Relaxed structures: P4mm BaTiO3(100) on C2/m Y2Si2O7(110)

5 cells of BaTiO3(100) on 3 of Y2Si2O7(110), with [011] along [1-10]; the film is strained by +2.5% and −3.6% in the plane and +1.6% along its normal. The learned potential PET-MAD placed the film on the substrate, for up to three pairs of terminations. DFT then relaxed up to 6 Å on each side of the interface, with the rest of the substrate held and the rest of the film rigid, and the same atoms of each slab alone.

The strained slab of P4mm BaTiO3(100) alone (25 Ba, 75 O and 25 Ti atoms), relaxed in r2SCAN+rVV10:
125
Lattice="-0.6992 5.6056 0 -14.1532 0 0 0 0 32" pbc="T T F"
O -12.343 0.101 6.918
O -6.822 1.222 6.918
O -1.3 2.344 6.918
O -9.932 3.464 6.918
O -4.41 4.586 6.918
O -9.551 0.706 7.033
O -4.03 1.828 7.033
O -12.662 2.949 7.033
O -7.141 4.07 7.033
O -1.619 5.191 7.033
Ti -14.038 1.028 7.122
Ti -8.517 2.149 7.121
Ti -2.996 3.27 7.121
Ti -11.627 4.391 7.121
Ti -6.106 5.512 7.121
O -5.322 0.025 8.98
Ba -2.606 0.524 8.957
O -13.953 1.147 8.98
Ba -11.237 1.645 8.957
O -8.432 2.268 8.98
Ba -5.716 2.766 8.957
O -2.91 3.389 8.98
Ba -14.348 3.887 8.957
O -11.542 4.509 8.98
Ba -8.826 5.008 8.957
O -12.366 0.069 10.992
O -9.589 0.656 11.028
O -6.845 1.19 10.992
O -4.067 1.777 11.028
O -1.323 2.312 10.992
O -12.699 2.898 11.028
O -9.955 3.433 10.992
O -7.178 4.019 11.028
O -4.434 4.553 10.992
O -1.657 5.141 11.028
Ti -14.052 1.013 11.064
Ti -8.531 2.134 11.064
Ti -3.01 3.255 11.064
Ti -11.641 4.376 11.064
Ti -6.12 5.497 11.064
O -5.332 0.006 12.977
O -13.963 1.127 12.977
O -8.442 2.248 12.977
O -2.92 3.369 12.977
O -11.552 4.49 12.977
Ba -2.618 0.519 13.066
Ba -11.249 1.64 13.066
Ba -5.728 2.761 13.066
Ba -14.36 3.882 13.066
Ba -8.838 5.003 13.066
O -12.373 0.048 15.008
O -6.851 1.169 15.008
O -1.33 2.29 15.008
O -9.961 3.411 15.008
O -4.44 4.532 15.008
O -9.591 0.632 15.053
Ti -14.066 1.029 15.145
O -4.069 1.753 15.053
Ti -8.544 2.15 15.145
O -12.701 2.874 15.053
Ti -3.023 3.271 15.145
O -7.18 3.995 15.053
Ti -11.655 4.392 15.145
O -1.658 5.117 15.053
Ti -6.133 5.513 15.145
O -5.332 0.006 17.016
O -13.963 1.127 17.016
O -8.442 2.248 17.016
O -2.92 3.369 17.016
O -11.552 4.49 17.016
Ba -2.618 0.519 17.105
Ba -11.249 1.64 17.105
Ba -5.728 2.761 17.105
Ba -14.36 3.882 17.105
Ba -8.838 5.003 17.105
O -12.373 0.048 19.047
O -6.851 1.169 19.047
O -1.33 2.29 19.047
O -9.961 3.411 19.047
O -4.44 4.532 19.047
O -9.591 0.632 19.091
O -4.069 1.753 19.091
O -12.701 2.874 19.091
O -7.18 3.995 19.091
O -1.658 5.117 19.091
Ti -14.066 1.029 19.184
Ti -8.544 2.15 19.184
Ti -3.023 3.271 19.184
Ti -11.655 4.392 19.184
Ti -6.133 5.513 19.184
Ba -2.626 0.505 21.102
O -13.976 1.119 21.088
Ba -11.258 1.626 21.102
O -8.454 2.24 21.088
Ba -5.736 2.748 21.102
O -2.933 3.361 21.088
Ba -14.368 3.869 21.102
O -11.565 4.482 21.088
Ba -8.847 4.99 21.102
O -6.043 5.603 21.088
O -12.395 0.032 23.126
O -6.873 1.153 23.126
O -1.352 2.274 23.126
O -9.984 3.395 23.126
O -4.462 4.516 23.126
O -9.623 0.61 23.184
Ti -14.049 1.015 23.201
O -4.102 1.731 23.184
Ti -8.527 2.136 23.201
O -12.734 2.852 23.184
Ti -3.006 3.258 23.201
O -7.212 3.973 23.184
Ti -11.638 4.379 23.201
O -1.691 5.094 23.184
Ti -6.116 5.5 23.201
O -5.341 0.002 25.08
Ba -2.634 0.488 25.061
O -13.973 1.123 25.08
Ba -11.265 1.61 25.061
O -8.451 2.245 25.08
Ba -5.744 2.731 25.061
O -2.93 3.366 25.08
Ba -14.376 3.852 25.061
O -11.562 4.487 25.08
Ba -8.854 4.973 25.061

The interface (25 Ba, 159 O, 24 Si, 25 Ti and 24 Y atoms), relaxed in r2SCAN+rVV10:
257
Lattice="-0.6992 5.6056 0 -14.1532 0 0 0 0 56" pbc="T T F"
O -9.827 2.728 7.438
O -5.109 2.728 7.438
O -0.392 2.728 7.438
O -11.315 0.401 7.699
O -6.598 0.401 7.699
O -1.88 0.401 7.699
Y -13.017 4.125 8.05
Y -8.299 4.125 8.05
Y -3.581 4.125 8.05
Si -10.653 1.703 8.382
Si -5.935 1.703 8.382
Si -1.217 1.703 8.382
O -11.786 2.684 9.11
O -7.068 2.684 9.11
O -2.35 2.684 9.11
O -9.7 1.182 9.64
O -4.983 1.182 9.64
O -0.265 1.182 9.64
O -13.711 4.527 10.052
O -8.994 4.527 10.052
O -4.276 4.527 10.052
Si -13.89 0.114 10.759
Si -9.172 0.114 10.759
Si -4.455 0.114 10.759
Y -12.261 3.091 11.253
Y -7.544 3.091 11.253
Y -2.826 3.091 11.253
O -11.111 5.031 11.551
O -6.393 5.031 11.551
O -1.676 5.031 11.551
O -12.974 1.02 11.759
O -8.256 1.02 11.759
O -3.538 1.02 11.759
O -10.813 2.363 12.903
O -6.095 2.363 12.903
O -1.378 2.363 12.903
O -13.407 4.017 12.933
O -8.689 4.017 12.933
O -3.971 4.017 12.933
Y -11.533 0.287 13.331
Y -6.815 0.287 13.331
Y -2.098 0.287 13.331
Si -9.889 3.362 13.804
Si -5.171 3.362 13.804
Si -0.453 3.362 13.804
O -10.813 4.506 14.512
O -6.095 4.506 14.512
O -1.378 4.506 14.512
O -13.892 2.48 14.979
O -9.174 2.48 14.979
O -4.457 2.48 14.979
O -12.253 0.454 15.445
O -7.535 0.454 15.445
O -2.818 0.454 15.445
Si -13.177 1.598 16.153
Si -8.46 1.598 16.153
Si -3.742 1.598 16.153
Y -11.533 4.674 16.626
Y -6.815 4.674 16.626
Y -2.098 4.674 16.626
O -9.659 0.944 17.025
O -4.942 0.944 17.025
O -0.224 0.944 17.025
O -12.253 2.597 17.054
O -7.535 2.597 17.054
O -2.818 2.597 17.054
O -10.114 3.926 18.287
O -5.396 3.926 18.287
O -0.678 3.926 18.287
O -12.708 5.58 18.316
O -7.99 5.58 18.316
O -3.272 5.58 18.316
Y -10.834 1.849 18.715
Y -6.116 1.849 18.715
Y -1.398 1.849 18.715
Si -13.907 4.925 19.187
Si -9.19 4.925 19.187
Si -4.472 4.925 19.187
O -14.132 0.463 19.896
O -9.415 0.463 19.896
O -4.697 0.463 19.896
O -13.193 4.043 20.362
O -8.475 4.043 20.362
O -3.757 4.043 20.362
O -11.554 2.017 20.828
O -6.836 2.017 20.828
O -2.119 2.017 20.828
Si -12.478 3.161 21.537
Si -7.76 3.161 21.537
Si -3.043 3.161 21.537
Y -10.135 0.631 22.009
Y -5.417 0.631 22.009
Y -0.699 0.631 22.009
O -13.678 2.506 22.408
O -8.96 2.506 22.408
O -4.242 2.506 22.408
O -11.554 4.16 22.438
O -6.836 4.16 22.438
O -2.119 4.16 22.438
O -4.626 5.516 23.486
O -14.151 5.528 23.668
O -9.424 5.519 23.658
O -11.289 1.519 23.787
O -6.542 1.468 23.821
O -1.853 1.545 23.794
Y -5.363 3.445 23.951
Y -10.124 3.423 24.13
Y -0.658 3.427 24.156
Si -3.084 0.811 24.559
Si -12.533 0.881 24.629
Si -7.824 0.867 24.627
O -4.05 1.924 25.284
O -8.646 2.094 25.313
O -13.4 2.055 25.361
O -3.191 5.338 25.637
O -12.651 5.474 25.776
O -8.008 5.45 25.839
O -5.673 4.183 25.913
O -1.267 3.732 26.325
O -10.559 3.959 26.279
Si -6.83 4.877 26.806
Si -2.435 4.715 26.949
Si -11.685 4.943 26.992
Y -5.022 2.462 27.15
Y -14.209 2.388 27.543
Y -9.311 2.637 27.485
O -10.242 0.599 27.72
O -7.21 3.544 27.701
O -1.074 0.334 27.781
O -5.584 0.445 27.755
O -3.386 3.69 27.823
O -12.578 3.944 27.921
O -9.423 3.225 29.553
O -0.428 2.534 29.693
Ba -8.968 0.663 30.303
Ba -3.13 2.016 30.326
Ba -6.412 4.292 30.272
Ba -0.877 5.302 30.268
O -5.891 1.565 30.44
Ba -11.946 3.081 30.38
O -3.683 4.918 30.527
O -11.594 0.346 30.565
Ti -6.092 1.387 32.232
O -7.921 5.443 32.23
O -1.624 1.018 32.327
O -7.566 2.688 32.257
O -1.985 3.729 32.273
Ti -3.711 4.71 32.324
O -10.634 4.785 32.313
Ti -11.663 0.192 32.363
O -13.098 1.511 32.402
O -10.242 2.054 32.393
O -4.769 3.196 32.375
O -13.449 4.261 32.392
O -4.471 0.378 32.465
Ti -0.559 2.497 32.569
Ti -9.207 3.547 32.561
O -11.537 0.311 34.439
Ba -8.806 0.81 34.391
O -6.081 1.465 34.435
Ba -3.368 1.95 34.396
O -0.536 2.569 34.402
Ba -11.941 3.063 34.416
O -9.129 3.666 34.386
Ba -6.373 4.232 34.369
O -3.583 4.813 34.445
Ba -0.918 5.326 34.402
O -4.447 0.353 36.359
O -1.665 0.937 36.403
O -13.079 1.474 36.359
O -10.297 2.058 36.403
O -7.557 2.595 36.359
O -4.776 3.18 36.403
O -2.036 3.716 36.359
O -13.407 4.301 36.403
O -10.668 4.838 36.359
O -7.886 5.422 36.403
Ti -11.662 0.213 36.495
Ti -6.14 1.334 36.495
Ti -0.619 2.455 36.495
Ti -9.251 3.576 36.495
Ti -3.729 4.697 36.495
O -11.559 0.311 38.366
O -6.038 1.433 38.366
O -0.516 2.554 38.366
O -9.148 3.675 38.366
O -3.627 4.796 38.366
Ba -8.845 0.824 38.455
Ba -3.324 1.945 38.455
Ba -11.956 3.066 38.455
Ba -6.434 4.187 38.455
Ba -0.913 5.309 38.455
O -4.447 0.353 40.398
O -1.665 0.937 40.442
O -13.079 1.474 40.398
O -10.297 2.058 40.442
O -7.557 2.595 40.398
O -4.776 3.18 40.442
O -2.036 3.716 40.398
O -13.407 4.301 40.442
O -10.668 4.838 40.398
O -7.886 5.422 40.442
Ti -11.662 0.213 40.534
Ti -6.14 1.334 40.534
Ti -0.619 2.455 40.534
Ti -9.251 3.576 40.534
Ti -3.729 4.697 40.534
O -11.559 0.311 42.405
O -6.038 1.433 42.405
O -0.516 2.554 42.405
O -9.148 3.675 42.405
O -3.627 4.796 42.405
Ba -8.845 0.824 42.494
Ba -3.324 1.945 42.494
Ba -11.956 3.066 42.494
Ba -6.434 4.187 42.494
Ba -0.913 5.309 42.494
O -4.449 0.365 44.445
O -13.081 1.486 44.445
O -7.56 2.608 44.445
O -2.038 3.729 44.445
O -10.67 4.85 44.445
Ti -11.648 0.192 44.49
O -1.664 0.963 44.465
Ti -6.126 1.313 44.49
O -10.296 2.084 44.465
Ti -0.605 2.434 44.49
O -4.774 3.205 44.465
Ti -9.237 3.555 44.49
O -13.406 4.326 44.465
Ti -3.715 4.676 44.49
O -7.885 5.447 44.465
O -11.56 0.317 46.456
Ba -8.845 0.813 46.549
O -6.039 1.438 46.456
Ba -3.323 1.934 46.549
O -0.518 2.559 46.456
Ba -11.955 3.055 46.549
O -9.149 3.68 46.456
Ba -6.434 4.176 46.549
O -3.628 4.801 46.456
Ba -0.912 5.297 46.549
Ti -11.657 0.182 48.371
O -1.635 0.999 48.438
Ti -6.136 1.303 48.371
O -10.266 2.12 48.438
Ti -0.615 2.424 48.371
O -4.745 3.241 48.438
Ti -9.246 3.545 48.371
O -13.377 4.362 48.438
Ti -3.725 4.666 48.371
O -7.855 5.483 48.438
O -4.431 0.389 48.537
O -13.063 1.51 48.537
O -7.541 2.631 48.537
O -2.02 3.753 48.537
O -10.652 4.874 48.537

The strained slab of P4mm BaTiO3(100) alone (25 Ba, 75 O and 25 Ti atoms), relaxed in r2SCAN+rVV10:
125
Lattice="-0.6992 5.6056 0 -14.1532 0 0 0 0 32" pbc="T T F"
O -11.566 0.341 6.971
Ba -8.857 0.826 6.995
O -6.044 1.462 6.971
Ba -3.336 1.947 6.995
O -0.523 2.583 6.971
Ba -11.967 3.069 6.995
O -9.155 3.704 6.971
Ba -6.446 4.19 6.995
O -3.633 4.826 6.971
Ba -0.925 5.311 6.995
Ti -11.649 0.223 8.892
O -4.465 0.373 8.908
O -1.695 0.948 8.877
Ti -6.127 1.344 8.892
O -13.097 1.494 8.908
O -10.326 2.069 8.876
Ti -0.606 2.465 8.892
O -7.575 2.615 8.908
O -4.805 3.191 8.876
Ti -9.238 3.586 8.892
O -2.054 3.737 8.908
O -13.437 4.312 8.877
Ti -3.716 4.707 8.892
O -10.686 4.858 8.908
O -7.915 5.433 8.876
O -11.573 0.327 10.918
Ba -8.852 0.84 10.927
O -6.052 1.448 10.918
Ba -3.33 1.961 10.927
O -0.531 2.57 10.918
Ba -11.962 3.082 10.927
O -9.162 3.691 10.918
Ba -6.441 4.204 10.927
O -3.641 4.812 10.918
Ba -0.919 5.325 10.927
O -4.466 0.36 12.858
O -1.684 0.945 12.902
O -13.097 1.482 12.858
O -10.315 2.066 12.902
O -7.576 2.603 12.858
O -4.794 3.187 12.902
O -2.055 3.724 12.858
O -13.426 4.308 12.902
O -10.686 4.845 12.858
O -7.904 5.429 12.902
Ti -11.68 0.22 12.994
Ti -6.159 1.342 12.994
Ti -0.637 2.463 12.994
Ti -9.269 3.584 12.994
Ti -3.748 4.705 12.994
O -11.578 0.319 14.866
O -6.056 1.44 14.866
O -0.535 2.561 14.866
O -9.167 3.682 14.866
O -3.645 4.803 14.866
Ba -8.864 0.831 14.954
Ba -3.342 1.953 14.954
Ba -11.974 3.074 14.954
Ba -6.453 4.195 14.954
Ba -0.931 5.316 14.954
O -4.466 0.36 16.897
O -1.684 0.945 16.941
O -13.097 1.482 16.897
O -10.315 2.066 16.941
O -7.576 2.603 16.897
O -4.794 3.187 16.941
O -2.055 3.724 16.897
O -13.426 4.308 16.941
O -10.686 4.845 16.897
O -7.904 5.429 16.941
Ti -11.68 0.22 17.034
Ti -6.159 1.342 17.034
Ti -0.637 2.463 17.034
Ti -9.269 3.584 17.034
Ti -3.748 4.705 17.034
O -11.578 0.319 18.904
O -6.056 1.44 18.904
O -0.535 2.561 18.904
O -9.167 3.682 18.904
O -3.645 4.803 18.904
Ba -8.864 0.831 18.993
Ba -3.342 1.953 18.993
Ba -11.974 3.074 18.993
Ba -6.453 4.195 18.993
Ba -0.931 5.316 18.993
O -4.468 0.373 20.944
O -13.1 1.494 20.944
O -7.578 2.615 20.944
O -2.057 3.736 20.944
O -10.688 4.857 20.944
Ti -11.666 0.199 20.989
O -1.682 0.97 20.964
Ti -6.145 1.32 20.989
O -10.314 2.091 20.964
Ti -0.624 2.442 20.989
O -4.793 3.213 20.964
Ti -9.255 3.563 20.989
O -13.424 4.334 20.964
Ti -3.734 4.684 20.989
O -7.903 5.455 20.964
O -11.579 0.324 22.955
Ba -8.863 0.82 23.048
O -6.057 1.445 22.955
Ba -3.342 1.942 23.048
O -0.536 2.566 22.955
Ba -11.974 3.063 23.048
O -9.168 3.687 22.955
Ba -6.452 4.184 23.048
O -3.646 4.809 22.955
Ba -0.931 5.305 23.048
Ti -11.676 0.189 24.871
O -1.653 1.006 24.937
Ti -6.154 1.31 24.871
O -10.285 2.127 24.937
Ti -0.633 2.431 24.871
O -4.764 3.249 24.937
Ti -9.265 3.553 24.871
O -13.395 4.37 24.937
Ti -3.743 4.674 24.871
O -7.874 5.491 24.937
O -4.449 0.397 25.037
O -13.081 1.518 25.037
O -7.56 2.639 25.037
O -2.038 3.76 25.037
O -10.67 4.881 25.037
